Relaxed structures from a DFT study of interstitial O in amorphous In-Ga-Zn oxide (In:Ga:Zn = 3:2:1)

They can include metastable forms and reference structures, such as a clean host or a free molecule. Learned potentials proposed many of the starting structures, and made any amorphous part.

A periodic cell (Ga24In36O103Zn12), relaxed in r2SCAN:
175
Lattice="13.0718 0 0 0 13.0718 0 0 0 13.0718" pbc="T T T"
In 2.205 12.694 0.235
O 8.966 1.506 0.296
O 3.577 2.691 0.313
O 2.223 10.59 0.304
O 4.413 13.002 0.344
In 12.586 2.641 0.393
O 10.963 3.868 0.431
O 9.432 6.614 0.351
Ga 11.038 5.695 0.524
Ga 5.902 8.917 0.452
Zn 9.669 8.511 0.594
O 7.774 9.193 0.641
Zn 9.124 3.393 0.726
O 6.491 6.102 0.904
Ga 4.82 1.584 1.134
O 11.702 0.902 1.214
Ga 2.292 3.705 1.201
Ga 1.075 9.423 1.156
O 2.937 5.513 1.276
Ga 5.49 11.8 1.331
O 7.25 12.285 1.383
O 12.673 10.571 1.646
O 1.001 7.664 1.709
O 1.929 0.204 2.229
O 0.557 3.234 2.157
O 11.549 6.004 2.252
O 5.605 8.862 2.275
O 8.56 3.986 2.489
O 9.807 9.009 2.523
O 4.303 11.266 2.551
In 7.134 5.459 2.777
O 5.12 1.179 2.882
Ga 11.411 0.674 3.024
O 2.96 3.412 2.965
In 7.63 9.091 3.017
O 1.99 9.795 2.973
O 10.313 12.286 3.017
Zn 8.335 12.642 2.993
Ga 3.975 9.364 3.171
In 11.229 10.371 3.201
In 1.146 11.686 3.322
O 8.271 7.01 3.448
In 12.577 4.613 3.451
In 3.328 5.597 3.461
O 11.068 2.459 3.569
O 3.318 7.643 3.642
In 1.467 1.894 3.662
Ga 9.274 2.889 3.732
O 5.429 4.824 3.74
In 10.469 7.169 3.677
In 1.143 7.935 3.848
O 8.312 1.322 3.871
O 7.666 11.047 3.869
O 12.971 0.505 4.035
O 1.211 5.799 4.129
O 12.122 8.523 4.086
In 4.544 2.764 4.196
In 4.254 12.45 4.219
O 12.616 11.146 4.615
O 3.132 1.295 4.846
O 11.239 5.444 4.832
O 4.382 10.095 4.823
O 0.311 3.271 5.067
O 2.317 11.762 5.149
O 7.232 8.857 5.152
O 3.481 4.57 5.408
O 6.048 2.382 5.642
O 9.472 3.156 5.607
Zn 7.988 7.173 5.587
Ga 7.887 10.582 5.641
In 11.537 2.487 5.812
O 9.865 7.49 5.822
Ga 12.647 12.647 5.85
In 8.019 1.485 5.92
Zn 12.533 9.576 5.858
Zn 2.737 9.916 5.88
O 10.971 0.459 6.049
In 1.47 4.838 6.049
O 7.467 5.414 6.003
O 1.266 8.688 6.016
Zn 5.478 9.111 6.036
In 5.404 5.275 6.059
O 9.62 10.352 6.207
O 4.888 12.72 6.205
O 5.004 7.264 6.329
Ga 11.341 6.395 6.428
O 7.926 12.531 6.374
In 2.794 0.11 6.665
O 0.758 0.723 6.728
O 5.672 3.224 6.787
O 13.008 5.76 7.126
O 12.257 11.26 7.121
O 11.886 8.198 7.168
In 8.697 4.397 7.281
O 6.65 10.434 7.255
In 10.015 12.086 7.287
Ga 6.251 12.25 7.29
O 3.842 9.315 7.488
In 9.935 8.785 7.653
O 8.178 2.424 7.788
O 10.373 5.513 7.796
O 11.911 2.702 7.913
O 2.021 4.003 7.884
Ga 4.13 7.39 7.933
In 0.65 7.821 8.048
O 3.075 1.517 8.191
In 0.902 2.219 8.234
O 4.766 5.372 8.23
In 4.026 3.356 8.313
O 8.066 8.084 8.33
O 2.444 6.858 8.398
O 2.82 11.987 8.482
O 6.553 0.114 8.823
O 9.419 0.138 8.932
Ga 3.643 10.415 8.931
O 10.373 10.536 8.916
In 11.92 4.772 9.011
Ga 12.192 11.063 8.963
Ga 6.968 1.89 9.06
In 6.693 9.335 9.25
O 8.039 4.989 9.311
In 10.793 1.538 9.494
O 5.73 3.133 9.544
O 5.207 7.731 9.481
O 12.206 12.841 9.502
O 0.012 6.536 9.713
Zn 8.826 6.835 9.697
O 0.03 9.633 9.676
Ga 2.941 0.328 9.755
In 1.886 5.365 9.808
O 10.396 7.886 9.841
O 5.257 10.795 9.768
In 6.075 5.715 9.852
Zn 8.045 12.291 9.896
O 10.443 3.554 10.018
O 0.385 3.737 10.036
O 1.284 1.219 10.079
O 2.777 9.338 10.116
O 3.013 3.557 10.463
O 8.039 2.085 10.626
Ga 8.754 3.819 10.607
Zn 9.784 9.64 10.592
O 8.014 10.414 10.629
O 4.448 0.941 10.66
Zn 3.762 7.978 10.935
Ga 13.014 0.287 11.132
O 7.429 6.95 11.102
In 12.143 7.946 11.066
O 2.762 12.122 11.233
Ga 1.501 2.829 11.294
In 1.468 10.321 11.336
In 5.003 12.13 11.4
In 4.771 2.882 11.473
O 2.691 6.381 11.546
O 11.448 1.295 11.595
O 5.38 4.883 11.608
O 7.129 12.751 11.618
O 0.046 11.774 12.03
Ga 7.517 1.344 12.284
O 8.329 4.343 12.286
O 0.659 8.643 12.349
O 10.786 9.262 12.255
O 12.266 6.296 12.409
O 1 1.368 12.519
O 4.716 7.951 12.608
Ga 7.814 6.08 12.656
O 1.136 4.04 12.77
In 7.97 11.138 12.787
O 9.974 11.844 12.767
O 5.681 10.674 12.883
Ga 10.448 0.505 12.994
O 6.127 2.22 13.031
In 1.182 6.533 13.047
Zn 11.691 10.848 13.004
In 4.501 5.959 13.063

A periodic cell (Ga24In36O103Zn12), relaxed in HSE06:
175
Lattice="13.0718 0 0 0 13.0718 0 0 0 13.0718" pbc="T T T"
In 4.526 5.964 -0.001
In 2.172 12.684 0.232
O 8.959 1.519 0.271
O 3.569 2.699 0.305
O 9.446 6.616 0.339
O 2.222 10.59 0.309
In 12.589 2.65 0.414
O 10.982 3.886 0.418
O 4.393 13.001 0.355
Ga 11.06 5.712 0.501
Ga 5.906 8.942 0.457
Zn 9.665 8.518 0.582
O 7.774 9.219 0.641
Zn 9.148 3.398 0.727
O 6.511 6.056 0.907
Ga 4.804 1.588 1.121
O 11.68 0.926 1.217
Ga 2.299 3.721 1.196
Ga 1.076 9.426 1.155
O 2.978 5.511 1.278
Ga 5.485 11.816 1.335
O 7.247 12.28 1.394
O 12.669 10.553 1.647
O 1.021 7.665 1.702
O 1.898 0.179 2.222
O 0.551 3.239 2.165
O 11.564 6.009 2.233
O 5.617 8.87 2.278
O 8.562 3.963 2.501
O 9.815 8.999 2.528
O 4.337 11.272 2.584
In 7.146 5.437 2.779
O 5.1 1.202 2.87
Ga 11.422 0.655 3.025
O 2.946 3.411 2.962
In 7.638 9.08 3.022
O 1.998 9.792 2.975
O 10.33 12.268 3.02
Zn 8.346 12.622 3.008
Ga 3.983 9.36 3.18
In 11.243 10.359 3.195
In 1.158 11.67 3.343
In 12.588 4.633 3.442
O 8.277 6.996 3.439
In 3.342 5.599 3.453
In 1.457 1.88 3.641
O 11.051 2.419 3.591
O 3.319 7.635 3.624
Ga 9.269 2.862 3.744
O 5.44 4.826 3.741
In 10.481 7.174 3.655
In 1.153 7.924 3.83
O 8.289 1.312 3.888
O 7.698 11.017 3.877
O 12.978 0.493 4.038
O 1.221 5.789 4.117
O 12.133 8.518 4.076
In 4.527 2.768 4.183
In 4.237 12.467 4.221
O 12.623 11.138 4.618
O 3.117 1.291 4.829
O 11.233 5.459 4.793
O 4.375 10.071 4.833
O 0.287 3.258 5.048
O 7.235 8.84 5.151
O 2.329 11.758 5.161
O 3.487 4.574 5.388
O 9.468 3.135 5.618
Zn 8.011 7.156 5.568
Ga 7.886 10.56 5.649
O 5.993 2.39 5.659
In 11.528 2.462 5.813
O 9.877 7.495 5.826
In 7.964 1.495 5.917
Zn 12.544 9.567 5.862
Zn 2.744 9.904 5.897
Ga 12.662 12.63 5.866
In 1.478 4.774 6.009
O 7.46 5.416 6.033
O 1.275 8.656 5.991
Zn 5.479 9.089 6.032
O 10.996 0.44 6.071
In 5.401 5.277 6.064
O 9.607 10.353 6.236
O 4.886 12.725 6.188
O 4.986 7.252 6.342
Ga 11.326 6.379 6.402
O 7.92 12.543 6.367
In 2.805 0.115 6.67
O 0.776 0.709 6.737
O 5.632 3.231 6.768
O 13.025 5.752 7.048
O 12.279 11.247 7.135
O 11.894 8.185 7.173
O 6.641 10.439 7.243
In 8.691 4.387 7.285
In 10 12.092 7.282
Ga 6.249 12.252 7.273
O 3.832 9.308 7.514
In 9.952 8.791 7.666
O 8.12 2.436 7.768
O 10.402 5.456 7.759
O 11.934 2.687 7.909
O 2.01 3.989 7.863
In 0.667 7.665 7.912
Ga 4.144 7.389 7.955
O 3.078 1.524 8.192
In 0.913 2.206 8.233
O 4.782 5.371 8.24
In 4.011 3.371 8.316
O 2.466 6.847 8.44
O 8.08 8.127 8.355
O 2.85 12 8.486
O 6.552 0.113 8.805
O 9.425 0.147 8.924
O 10.367 10.553 8.905
In 11.915 4.744 9.009
Ga 3.641 10.417 8.95
Ga 12.178 11.084 8.976
Ga 6.94 1.89 9.057
O 8.044 4.997 9.31
In 6.692 9.359 9.254
In 10.81 1.522 9.492
O 5.699 3.123 9.541
O 5.224 7.736 9.491
O 12.21 12.858 9.518
O 13.069 6.526 9.662
Zn 8.809 6.868 9.718
Ga 2.941 0.336 9.76
In 1.875 5.375 9.84
O 10.401 7.896 9.836
O 13.051 9.722 9.809
O 5.258 10.799 9.783
In 6.078 5.713 9.861
Zn 8.038 12.308 9.898
O 10.431 3.531 9.985
O 0.388 3.759 10.039
O 1.286 1.234 10.082
O 2.787 9.369 10.158
O 2.997 3.57 10.465
O 8.01 2.094 10.614
Ga 8.752 3.811 10.593
Zn 9.79 9.658 10.588
O 8.014 10.428 10.635
O 4.444 0.94 10.668
Zn 3.766 7.992 10.952
In 12.164 7.978 11.03
Ga 13.016 0.308 11.146
O 7.425 6.925 11.116
O 2.754 12.136 11.242
Ga 1.49 2.847 11.303
In 1.454 10.338 11.352
In 4.988 12.134 11.41
In 4.753 2.885 11.466
O 11.439 1.295 11.59
O 5.352 4.886 11.596
O 2.678 6.397 11.556
O 7.119 12.759 11.626
O 0.08 11.833 12.097
O 10.789 9.273 12.249
Ga 7.504 1.357 12.275
O 8.353 4.337 12.275
O 12.277 6.327 12.382
O 0.661 8.65 12.357
O 0.988 1.403 12.519
O 4.749 7.942 12.614
Ga 7.83 6.062 12.664
O 1.131 4.057 12.785
In 7.967 11.16 12.792
O 9.969 11.856 12.774
O 5.674 10.69 12.891
Ga 10.442 0.517 12.989
O 6.105 2.217 13.013
In 1.179 6.563 13.037
Zn 11.697 10.857 12.995

A periodic cell (Ga24In36O103Zn12, charge -1, net moment 1 μB), relaxed in r2SCAN:
175
Lattice="13.0718 0 0 0 13.0718 0 0 0 13.0718" pbc="T T T"
O 3.594 2.805 0.191
O 8.987 1.534 0.292
O 9.442 6.651 0.34
In 2.258 12.722 0.275
In 12.589 2.629 0.418
O 10.976 3.881 0.447
Ga 5.896 8.932 0.442
O 2.236 10.612 0.352
O 4.464 0.058 0.485
Ga 11.046 5.715 0.516
Zn 9.679 8.537 0.657
O 7.764 9.207 0.678
Zn 9.151 3.405 0.832
O 6.53 6.053 0.827
Ga 4.91 1.804 1.001
Ga 2.307 3.725 1.182
O 2.962 5.537 1.23
Ga 1.052 9.448 1.169
O 11.708 0.875 1.253
Ga 5.453 11.829 1.389
O 7.242 12.234 1.532
O 12.6 10.498 1.578
O 0.989 7.68 1.696
O 1.898 0.275 2.234
O 0.523 3.282 2.164
O 11.507 6.051 2.249
O 5.6 8.829 2.26
O 5.644 2.213 2.594
O 8.585 3.945 2.599
O 9.754 9.119 2.591
O 4.313 11.239 2.644
In 7.15 5.432 2.724
O 2.955 3.417 2.936
O 1.997 9.795 2.988
Ga 11.397 0.657 3.071
In 7.588 9.103 3.068
Ga 3.948 9.294 3.125
O 10.252 12.282 3.117
In 11.313 10.426 3.224
Zn 8.248 12.691 3.177
In 3.332 5.577 3.436
O 8.262 7.012 3.439
In 12.519 4.646 3.454
In 1.45 11.759 3.461
O 11.024 2.425 3.573
O 3.278 7.619 3.599
In 1.393 1.964 3.674
O 5.433 4.986 3.735
In 10.458 7.241 3.69
In 1.122 7.91 3.826
Ga 9.257 2.878 3.934
O 12.949 0.541 4.1
O 8.328 1.322 4.146
O 1.184 5.793 4.092
O 12.125 8.582 4.094
O 7.239 11.173 4.054
O 5.609 0.741 4.296
In 4.454 2.671 4.291
In 4.942 11.856 4.547
O 12.805 11.157 4.601
O 11.297 5.621 4.827
O 4.506 9.819 4.843
O 2.891 1.521 5.024
O 0.247 3.327 5.071
O 7.352 8.861 5.178
O 2.64 11.652 5.202
O 3.436 4.685 5.408
Zn 8.025 7.111 5.591
O 9.722 3.364 5.665
Ga 7.844 10.627 5.743
In 7.046 1.356 5.789
In 11.576 2.412 5.832
In 5.46 5.193 5.932
O 9.865 7.558 5.853
Zn 12.617 9.57 5.869
Zn 2.805 9.791 5.917
Ga 12.678 12.586 5.904
In 1.447 4.85 6.031
O 1.305 8.604 6.019
O 11.037 0.403 6.108
O 7.508 5.368 6.056
Zn 5.62 8.968 6.15
O 5.477 2.949 6.157
O 9.619 10.482 6.182
O 5.058 7.182 6.304
Ga 11.32 6.431 6.477
O 7.767 12.507 6.534
In 2.853 0.104 6.614
O 4.976 12.618 6.552
O 0.792 0.623 6.802
O 12.358 11.155 7.122
O 12.999 5.742 7.164
O 11.906 8.201 7.191
In 8.751 4.262 7.258
In 9.847 12.253 7.279
O 6.709 10.266 7.362
O 7.929 2.306 7.488
O 3.887 9.242 7.503
In 9.953 8.886 7.607
Ga 6.239 12.022 7.709
O 2.094 3.963 7.83
O 11.986 2.672 7.933
In 4.152 3.269 7.947
O 10.352 5.553 7.867
Ga 4.171 7.281 7.893
O 4.839 5.302 8.134
In 0.666 7.782 8.068
O 3.128 1.477 8.191
In 0.987 2.19 8.232
O 8.141 8.051 8.317
O 2.482 6.83 8.409
O 2.827 11.943 8.505
Ga 3.669 10.377 8.918
O 10.32 10.6 8.917
Ga 12.172 11.053 8.944
O 9.436 0.239 9.013
Ga 7.078 1.807 9.022
In 11.978 4.764 8.993
O 6.667 0.018 9.095
O 5.738 3.019 9.326
O 8.09 4.872 9.267
In 6.765 9.192 9.376
In 10.93 1.541 9.517
Zn 8.995 6.712 9.512
O 5.232 7.659 9.457
O 12.227 12.819 9.53
In 6.161 5.678 9.742
O 0.077 6.514 9.738
O 0.032 9.644 9.703
O 5.337 10.809 9.67
Ga 2.971 0.288 9.752
In 1.956 5.293 9.771
O 10.462 7.893 9.834
O 10.508 3.551 10.01
O 0.423 3.699 10.017
Zn 8.233 12.232 10.044
O 1.326 1.181 10.095
O 2.842 9.343 10.156
O 3.001 3.531 10.444
O 8.102 2.111 10.575
Ga 8.839 3.821 10.639
Zn 9.786 9.574 10.598
O 4.477 0.897 10.654
O 8.026 10.363 10.722
Zn 3.77 7.91 10.903
O 7.554 6.915 10.973
In 12.186 7.953 11.068
Ga 13.064 0.269 11.155
Ga 1.533 2.817 11.321
In 4.799 2.893 11.262
O 2.84 12.107 11.29
In 1.515 10.332 11.355
In 5.091 12.13 11.377
O 5.432 4.883 11.48
O 2.731 6.34 11.536
O 11.504 1.296 11.633
O 7.208 12.735 11.723
O 0.075 11.755 12.034
Ga 7.582 1.387 12.226
O 8.414 4.348 12.31
O 0.718 8.637 12.336
O 10.779 9.241 12.274
O 12.291 6.308 12.415
O 1.03 1.361 12.543
O 4.807 7.912 12.542
Ga 7.86 6.097 12.584
O 6.154 2.295 12.791
O 1.116 4.034 12.776
O 9.985 11.864 12.753
O 5.653 10.716 12.922
In 8.001 11.159 12.915
Ga 10.47 0.518 13.019
In 4.541 5.897 12.989
In 1.217 6.536 13.04
Zn 11.689 10.836 12.961

A periodic cell (Ga24In36O102Zn12), relaxed in r2SCAN:
174
Lattice="13.0718 0 0 0 13.0718 0 0 0 13.0718" pbc="T T T"
In 2.168 12.699 0.228
O 8.975 1.571 0.323
O 3.548 2.715 0.268
O 9.453 6.732 0.347
O 2.244 10.594 0.315
In 12.576 2.672 0.405
O 10.966 3.93 0.437
O 4.382 13.041 0.375
Ga 11.039 5.764 0.52
Ga 5.883 8.926 0.462
Zn 9.13 3.468 0.75
Zn 9.723 8.616 0.664
O 7.766 9.215 0.729
O 6.514 6.213 0.813
Ga 1.063 9.434 1.142
Ga 4.784 1.655 1.159
Ga 2.294 3.74 1.18
O 2.969 5.546 1.221
O 11.694 0.928 1.259
Ga 5.438 11.865 1.366
O 7.228 12.303 1.483
O 12.628 10.507 1.595
O 0.987 7.672 1.699
O 1.839 0.264 2.205
O 0.512 3.301 2.169
O 11.506 6.077 2.264
O 5.58 8.793 2.273
O 8.54 4.004 2.514
O 9.772 9.147 2.611
O 4.311 11.241 2.619
In 7.127 5.502 2.674
O 5.161 1.291 2.881
O 2.961 3.443 2.93
In 7.591 9.093 3.019
O 2.022 9.778 2.979
Ga 11.396 0.681 3.069
Ga 3.948 9.264 3.144
O 10.234 12.318 3.149
Zn 8.24 12.74 3.117
In 11.329 10.45 3.237
In 3.318 5.566 3.431
O 8.261 7.027 3.437
In 1.482 11.742 3.448
In 12.509 4.668 3.468
O 10.94 2.436 3.599
O 3.276 7.594 3.64
In 1.396 1.962 3.655
O 5.443 4.877 3.671
In 10.449 7.253 3.699
Ga 9.166 2.896 3.814
In 1.12 7.917 3.829
O 8.045 1.436 3.962
O 7.16 11.308 4.04
O 12.926 0.584 4.118
O 1.171 5.794 4.119
O 12.124 8.581 4.123
In 4.483 2.7 4.263
In 4.983 11.862 4.445
O 12.832 11.178 4.603
O 11.181 5.54 4.849
O 4.519 9.829 4.833
O 2.908 1.58 5.014
O 0.196 3.322 5.072
O 7.374 8.926 5.113
O 2.699 11.674 5.188
O 3.469 4.654 5.408
Zn 7.998 7.167 5.57
O 9.412 3.143 5.671
Ga 7.841 10.694 5.674
In 11.468 2.466 5.812
In 7.429 1.681 5.922
In 5.494 5.188 5.895
O 9.85 7.58 5.869
Zn 12.615 9.599 5.89
Zn 2.844 9.805 5.931
Ga 12.688 12.626 5.896
In 1.457 4.805 6.027
O 7.538 5.41 6.047
O 1.316 8.643 6.018
O 11.049 0.442 6.137
O 5.63 2.928 6.059
O 5.165 13.041 6.132
Zn 5.649 9.017 6.179
O 9.588 10.523 6.179
O 5.154 7.19 6.292
Ga 11.31 6.455 6.462
O 7.922 12.747 6.453
In 2.941 0.149 6.558
O 0.861 0.565 6.823
O 12.991 5.749 7.114
O 6.592 10.533 7.116
O 12.321 11.193 7.122
O 11.899 8.222 7.205
In 8.752 4.36 7.314
In 9.883 12.264 7.312
Ga 6.305 12.305 7.394
O 3.941 9.205 7.498
In 9.918 8.92 7.611
O 7.971 2.462 7.78
O 2.056 3.929 7.835
O 11.944 2.693 7.912
O 10.365 5.569 7.861
Ga 4.198 7.266 7.854
In 4.131 3.284 7.978
O 4.855 5.254 8.044
In 0.694 7.705 7.971
O 3.171 1.488 8.161
In 0.95 2.15 8.212
O 2.502 6.75 8.32
O 8.074 8.182 8.369
O 3.242 11.986 8.411
Ga 3.813 10.327 8.943
O 10.303 10.632 8.907
Ga 12.147 11.098 8.95
O 6.554 0.029 8.995
In 11.966 4.756 8.994
O 9.367 0.227 9.054
Ga 6.975 1.821 9.171
O 8.065 4.996 9.334
O 5.678 3.094 9.427
In 10.852 1.554 9.523
Zn 8.949 6.794 9.528
O 5.161 7.522 9.492
O 12.198 12.873 9.518
Ga 3.051 0.3 9.712
O 0.081 6.522 9.702
In 1.943 5.293 9.768
In 6.062 5.552 9.75
O 10.442 7.924 9.841
In 6.778 8.959 9.82
O 13.023 9.743 9.811
O 5.369 10.544 9.947
O 10.434 3.564 9.982
O 0.401 3.69 10.018
O 2.736 9.318 10.022
Zn 8.102 12.21 10.011
O 1.368 1.164 10.057
O 3.013 3.548 10.476
Zn 9.855 9.647 10.611
O 4.523 0.906 10.681
O 7.981 2.159 10.713
Ga 8.782 3.844 10.655
O 8.084 10.379 10.828
Zn 3.682 7.947 10.877
O 7.475 7.109 10.998
In 12.196 7.976 11.049
Ga 13.055 0.314 11.129
O 2.819 12.09 11.196
Ga 1.525 2.829 11.306
In 1.498 10.335 11.318
In 4.763 2.866 11.425
In 5.037 12.084 11.42
O 2.717 6.347 11.523
O 11.478 1.327 11.627
O 5.452 4.853 11.57
O 7.159 12.753 11.706
O 0.129 11.843 12.09
O 8.393 4.488 12.293
O 0.745 8.623 12.325
O 10.831 9.29 12.285
Ga 7.497 1.359 12.36
O 12.275 6.329 12.396
O 1.002 1.408 12.508
O 4.781 7.978 12.491
Ga 7.86 6.239 12.585
O 1.115 4.07 12.773
O 9.994 11.89 12.818
In 8 11.177 12.913
Ga 10.455 0.556 13.023
O 6.099 2.26 13.035
In 4.519 5.977 12.971
In 1.2 6.526 13.035
O 5.687 10.701 12.96
Zn 11.721 10.898 12.979

A periodic cell (Ga24In36O103Zn12, charge -1, net moment 1 μB), relaxed in HSE06:
175
Lattice="13.0718 0 0 0 13.0718 0 0 0 13.0718" pbc="T T T"
O 3.58 2.802 0.193
O 8.978 1.545 0.267
O 9.457 6.654 0.333
In 2.201 12.702 0.276
In 12.587 2.643 0.442
O 10.991 3.902 0.446
Ga 5.905 8.953 0.448
O 2.232 10.602 0.357
O 4.428 0.051 0.509
Ga 11.069 5.734 0.496
Zn 9.677 8.548 0.636
O 7.769 9.24 0.674
Zn 9.169 3.406 0.834
O 6.551 6.019 0.827
Ga 4.884 1.792 0.995
Ga 2.318 3.742 1.184
O 3.01 5.534 1.234
Ga 1.051 9.436 1.162
O 11.683 0.901 1.258
Ga 5.446 11.839 1.393
O 7.233 12.241 1.53
O 12.592 10.465 1.574
O 1.017 7.668 1.69
O 1.847 0.236 2.235
O 0.514 3.284 2.177
O 11.529 6.063 2.232
O 5.619 8.833 2.264
O 5.595 2.202 2.607
O 8.579 3.93 2.61
O 9.761 9.11 2.595
In 7.166 5.43 2.725
O 4.329 11.228 2.654
O 2.939 3.418 2.939
O 2.003 9.787 2.995
Ga 11.396 0.639 3.074
In 7.6 9.1 3.072
Ga 3.961 9.291 3.133
O 10.264 12.261 3.122
In 11.325 10.412 3.217
Zn 8.253 12.678 3.182
In 12.538 4.672 3.447
In 3.358 5.582 3.427
O 8.278 7.008 3.432
In 1.45 11.734 3.482
O 11.001 2.386 3.597
O 3.288 7.616 3.588
In 1.368 1.942 3.656
O 5.452 5.019 3.737
In 10.474 7.249 3.668
In 1.138 7.897 3.808
Ga 9.251 2.866 3.949
O 7.261 11.149 4.05
O 12.933 0.537 4.121
O 1.2 5.786 4.09
O 12.14 8.576 4.085
O 8.306 1.322 4.155
O 5.585 0.746 4.258
In 4.409 2.663 4.304
In 4.918 11.868 4.545
O 12.799 11.153 4.604
O 11.284 5.628 4.794
O 4.506 9.829 4.848
O 2.855 1.509 5.012
O 0.224 3.314 5.047
O 7.353 8.848 5.176
O 2.635 11.65 5.216
O 3.449 4.673 5.385
Zn 8.051 7.098 5.572
O 9.729 3.347 5.679
Ga 7.839 10.609 5.742
In 7.006 1.359 5.765
In 11.574 2.385 5.83
In 5.467 5.191 5.926
O 9.879 7.568 5.857
Zn 12.641 9.556 5.871
Zn 2.815 9.784 5.934
Ga 12.686 12.564 5.934
In 1.464 4.772 5.991
O 1.325 8.565 5.988
O 5.45 2.946 6.143
O 7.51 5.366 6.065
Zn 5.616 8.953 6.136
O 11.054 0.38 6.165
O 9.602 10.49 6.212
O 5.054 7.171 6.314
Ga 11.3 6.41 6.452
O 7.748 12.517 6.509
O 4.968 12.639 6.529
In 2.847 0.108 6.621
O 0.799 0.618 6.817
O 13.01 5.701 7.093
O 12.459 11.121 7.146
O 11.925 8.175 7.189
In 8.744 4.251 7.256
O 6.683 10.282 7.349
In 9.792 12.271 7.28
O 7.878 2.314 7.468
O 3.878 9.232 7.526
In 9.979 8.889 7.616
Ga 6.231 12.041 7.672
O 2.095 3.944 7.813
O 10.375 5.512 7.837
O 12.01 2.661 7.93
In 4.149 3.275 7.945
Ga 4.197 7.273 7.911
In 0.696 7.603 7.91
O 4.874 5.292 8.131
O 3.13 1.481 8.192
In 0.998 2.181 8.243
O 8.155 8.101 8.338
O 2.516 6.798 8.427
O 2.859 11.953 8.513
Ga 3.663 10.372 8.939
O 10.323 10.626 8.886
O 9.429 0.251 9.015
Ga 7.054 1.807 9.011
In 11.978 4.738 8.976
Ga 12.165 11.087 8.953
O 6.659 0.015 9.067
O 5.707 3 9.329
O 8.093 4.881 9.259
In 6.76 9.225 9.367
In 10.935 1.533 9.509
Zn 8.972 6.752 9.54
O 5.252 7.661 9.466
O 12.226 12.846 9.549
O 0.073 6.513 9.678
O 5.324 10.791 9.707
Ga 2.97 0.293 9.76
In 1.952 5.301 9.8
In 6.165 5.675 9.754
O 10.471 7.911 9.817
O 13.026 9.77 9.881
O 10.495 3.533 9.977
O 0.427 3.725 10.024
Zn 8.207 12.249 10.047
O 1.331 1.196 10.107
O 2.828 9.362 10.184
O 2.987 3.546 10.464
O 8.066 2.121 10.565
Ga 8.835 3.814 10.62
Zn 9.804 9.604 10.584
O 4.473 0.889 10.668
O 8.031 10.374 10.715
Zn 3.773 7.934 10.922
O 7.554 6.885 10.988
In 12.209 7.985 11.029
Ga 13.06 0.3 11.169
Ga 1.521 2.844 11.34
In 4.782 2.889 11.263
O 2.826 12.117 11.303
In 1.491 10.35 11.373
In 5.063 12.122 11.393
O 5.409 4.879 11.472
O 2.726 6.356 11.543
O 11.49 1.306 11.628
O 7.186 12.744 11.726
O 0.12 11.839 12.128
Ga 7.563 1.398 12.219
O 8.437 4.339 12.296
O 0.724 8.635 12.346
O 10.784 9.259 12.262
O 12.297 6.338 12.384
O 4.84 7.91 12.548
O 1.014 1.41 12.55
Ga 7.881 6.077 12.592
O 6.129 2.286 12.792
O 1.113 4.068 12.801
O 9.979 11.879 12.763
O 5.644 10.728 12.931
In 7.998 11.185 12.916
Ga 10.464 0.534 13.012
In 4.565 5.907 12.991
In 1.214 6.551 13.028
Zn 11.698 10.851 12.95
